Relaxed structures: Fm-3m SrF2(110) on Pm-3m BaSnO3(110)

3 cells of SrF2(110) on 3 of BaSnO3(110), with [1-1-2] along [1-11]; the film is strained by +1.0% and +1.0% in the plane and −0.8% along its normal. The learned potential PET-MAD placed the film on the substrate, for up to three pairs of terminations. DFT then relaxed up to 6 Å on each side of the interface, with the rest of the substrate held and the rest of the film rigid, and the same atoms of each slab alone.

The interface (21 Ba, 54 F, 63 O, 21 Sn and 27 Sr atoms), relaxed in r2SCAN+rVV10:
186
Lattice="4.1233 5.8312 0 -8.2465 5.8312 0 0 0 51.2" pbc="T T F"
O -6.184 4.471 6.685
O -2.061 4.47 6.685
O 2.063 4.471 6.685
Ba -4.122 5.684 7.693
Ba 0.001 5.684 7.693
Ba -4.122 11.515 7.693
O 0.001 2.621 7.837
O -4.122 8.452 7.837
O 0.001 8.452 7.837
Sn -2.06 2.974 7.934
Sn 2.063 2.974 7.934
Sn -2.06 8.805 7.934
O -6.185 7.136 9.133
O -2.061 7.136 9.133
O 2.062 7.136 9.133
O -2.065 4.23 9.505
O 2.058 4.23 9.505
O -2.065 10.061 9.505
O -0.001 0.017 10.764
Ba -0.002 2.889 10.815
Sn -6.185 5.826 10.768
O -4.124 5.848 10.764
Sn -2.062 5.826 10.768
O -0.001 5.848 10.764
Sn 2.061 5.826 10.768
Ba -4.126 8.72 10.815
Ba -0.003 8.72 10.815
O -2.062 1.458 12.237
O -6.185 4.373 12.237
O -2.062 4.373 12.237
O 2.062 4.373 12.237
O -6.185 7.289 12.237
O -2.062 7.289 12.237
Ba 0 0 13.695
O -4.123 2.916 13.695
Sn -2.062 2.916 13.695
O 0 2.916 13.695
Sn 2.062 2.916 13.695
Ba -4.123 5.831 13.695
Ba 0 5.831 13.695
O -4.123 8.747 13.695
Sn -2.062 8.747 13.695
O -2.062 1.458 15.153
O -6.185 4.373 15.153
O -2.062 4.373 15.153
O 2.062 4.373 15.153
O -6.185 7.289 15.153
O -2.062 7.289 15.153
O 0 0 16.611
Ba -4.123 2.916 16.611
Ba 0 2.916 16.611
Sn -6.185 5.831 16.611
O -4.123 5.831 16.611
Sn -2.062 5.831 16.611
O 0 5.831 16.611
Sn 2.062 5.831 16.611
Ba -4.123 8.747 16.611
O -2.062 1.458 18.068
O -6.185 4.373 18.068
O -2.062 4.373 18.068
O 2.062 4.373 18.068
O -6.185 7.289 18.068
O -2.062 7.289 18.068
Ba 0 0 19.526
O -4.123 2.916 19.526
Sn -2.062 2.916 19.526
O 0 2.916 19.526
Sn 2.062 2.916 19.526
Ba -4.123 5.831 19.526
Ba 0 5.831 19.526
O -4.123 8.747 19.526
Sn -2.062 8.747 19.526
O -2.062 1.458 20.984
O -6.185 4.373 20.984
O -2.062 4.373 20.984
O 2.062 4.373 20.984
O -6.185 7.289 20.984
O -2.062 7.289 20.984
O -0.002 0.003 22.439
Ba -0.026 2.918 22.427
Sn -6.183 5.824 22.436
O 0.008 5.831 22.421
Sn 2.052 5.836 22.442
Ba -4.096 8.729 22.43
Ba -0.003 8.731 22.414
O -4.13 5.849 22.453
Sn -2.054 5.836 22.457
O -2.023 4.327 23.804
O -2.095 10.144 23.774
O -2.009 1.422 23.904
O 2.059 4.396 23.937
O -2.095 7.214 23.972
O -6.209 7.176 24.058
O -0.005 8.61 25.17
Sn -2.114 2.929 25.268
Sn 2.076 2.935 25.315
Sn -2.033 8.774 25.301
O 0 2.752 25.415
O -4.12 8.614 25.355
Ba -4.12 11.625 25.374
Ba -4.14 5.75 25.479
Ba 0.015 5.774 25.625
O -6.222 4.411 26.608
O -2.088 4.317 26.663
F 2.093 7.204 26.697
F -1.966 7.3 26.81
O 2.068 3.788 27.057
Sr -0.397 2.759 28.064
F -7.8 6.276 28.197
F -4.377 7.084 28.25
Sr -3.903 9.541 28.182
F 0.008 5.233 28.312
Sr -2.365 5.725 28.633
F -2.064 3.629 29.577
F -2.35 9.997 30.115
Sr -5.93 6.721 30.174
F 0.48 2.513 30.331
F -5.176 9.288 30.252
Sr 1.046 4.922 30.481
F -3.919 5.386 30.495
F -1.089 6.537 30.462
Sr -0.121 8.782 30.501
F 1.657 7.144 30.59
F -7.174 6.283 32.276
F -4.48 7.345 32.333
Sr -3.752 9.709 32.335
Sr -0.975 1.974 32.35
F -0.335 4.429 32.401
F 2.494 5.325 32.443
Sr -2.41 5.897 32.437
F -1.674 8.339 32.416
F -3.01 3.465 32.482
F 0.381 2.461 34.41
Sr 1.059 4.889 34.41
F -3.761 5.373 34.41
F -0.993 6.348 34.41
Sr -5.814 6.832 34.41
F 1.736 7.316 34.41
Sr -0.316 8.776 34.41
F -5.136 9.26 34.41
F -2.368 10.236 34.41
Sr -1.003 1.973 36.435
F -3.055 3.433 36.435
F -0.325 4.401 36.435
F 2.443 5.377 36.435
Sr -2.377 5.861 36.435
F -7.197 6.345 36.435
F -4.429 7.32 36.435
F -1.7 8.288 36.435
Sr -3.752 9.748 36.435
F 0.381 2.461 38.46
Sr 1.059 4.889 38.461
F -3.761 5.373 38.46
F -0.993 6.348 38.46
Sr -5.814 6.832 38.461
F 1.736 7.316 38.46
Sr -0.316 8.776 38.461
F -5.136 9.26 38.46
F -2.368 10.236 38.46
Sr -1.003 1.974 40.463
F -3.057 3.431 40.501
F -0.318 4.401 40.5
F 2.441 5.375 40.501
Sr -2.378 5.862 40.463
F -7.19 6.344 40.5
F -4.431 7.319 40.501
F -1.692 8.288 40.5
Sr -3.752 9.749 40.463
F 0.384 2.459 42.483
F -3.765 5.367 42.484
F -0.99 6.347 42.483
F 1.732 7.311 42.484
F -5.14 9.255 42.484
F -2.365 10.234 42.483
Sr 1.058 4.885 42.576
Sr -5.814 6.829 42.576
Sr -0.316 8.773 42.576
Sr -1.003 1.967 44.372
Sr -2.377 5.855 44.372
Sr -3.751 9.742 44.372
F -2.96 3.462 44.505
F -0.413 4.363 44.503
F 2.538 5.405 44.505
F -7.285 6.307 44.503
F -4.334 7.349 44.505
F -1.788 8.251 44.503

The strained slab of Fm-3m SrF2(110) alone (54 F and 27 Sr atoms), relaxed in r2SCAN+rVV10:
81
Lattice="4.1233 5.8312 0 -8.2465 5.8312 0 0 0 30.24" pbc="T T F"
F -2.958 3.463 7.051
F -0.411 4.365 7.05
F 2.539 5.407 7.051
F -7.283 6.309 7.05
F -4.333 7.351 7.051
F -1.786 8.253 7.05
Sr -0.999 1.97 7.184
Sr -2.374 5.857 7.184
Sr -3.748 9.745 7.184
Sr 1.061 4.888 8.977
Sr -5.811 6.832 8.977
Sr -0.313 8.776 8.977
F 0.389 2.462 9.071
F -3.762 5.37 9.071
F -0.986 6.35 9.071
F 1.736 7.313 9.071
F -5.136 9.257 9.071
F -2.36 10.237 9.071
Sr -1.001 1.974 11.092
F -3.055 3.433 11.057
F -0.318 4.402 11.057
F 2.442 5.377 11.057
Sr -2.375 5.861 11.092
F -7.19 6.346 11.057
F -4.43 7.32 11.057
F -1.692 8.289 11.057
Sr -3.749 9.749 11.092
F 0.383 2.463 13.095
Sr 1.061 4.89 13.095
F -3.759 5.375 13.095
F -0.991 6.35 13.095
Sr -5.811 6.834 13.095
F 1.739 7.318 13.095
Sr -0.313 8.778 13.095
F -5.133 9.262 13.095
F -2.365 10.238 13.095
Sr -1.001 1.975 15.12
F -3.053 3.434 15.12
F -0.323 4.403 15.12
F 2.445 5.378 15.12
Sr -2.375 5.862 15.12
F -7.195 6.346 15.12
F -4.427 7.322 15.12
F -1.697 8.29 15.12
Sr -3.75 9.75 15.12
F 0.383 2.463 17.145
Sr 1.061 4.89 17.145
F -3.759 5.375 17.145
F -0.991 6.35 17.145
Sr -5.811 6.834 17.145
F 1.739 7.318 17.145
Sr -0.313 8.778 17.145
F -5.133 9.262 17.145
F -2.365 10.238 17.145
Sr -1.001 1.976 19.148
Sr -2.376 5.863 19.148
Sr -3.75 9.751 19.148
F -3.055 3.433 19.185
F -0.315 4.402 19.185
F 2.443 5.377 19.185
F -7.188 6.346 19.185
F -4.429 7.321 19.185
F -1.69 8.29 19.185
F 0.387 2.461 21.168
F -3.763 5.369 21.169
F -0.988 6.348 21.168
F 1.734 7.312 21.169
F -5.138 9.256 21.169
F -2.362 10.236 21.168
Sr 1.061 4.887 21.26
Sr -5.811 6.831 21.26
Sr -0.314 8.774 21.26
Sr -1 1.969 23.057
Sr -2.375 5.857 23.057
Sr -3.749 9.744 23.057
F -2.958 3.463 23.19
F -0.411 4.365 23.188
F 2.54 5.407 23.19
F -7.283 6.309 23.188
F -4.332 7.351 23.19
F -1.785 8.252 23.188
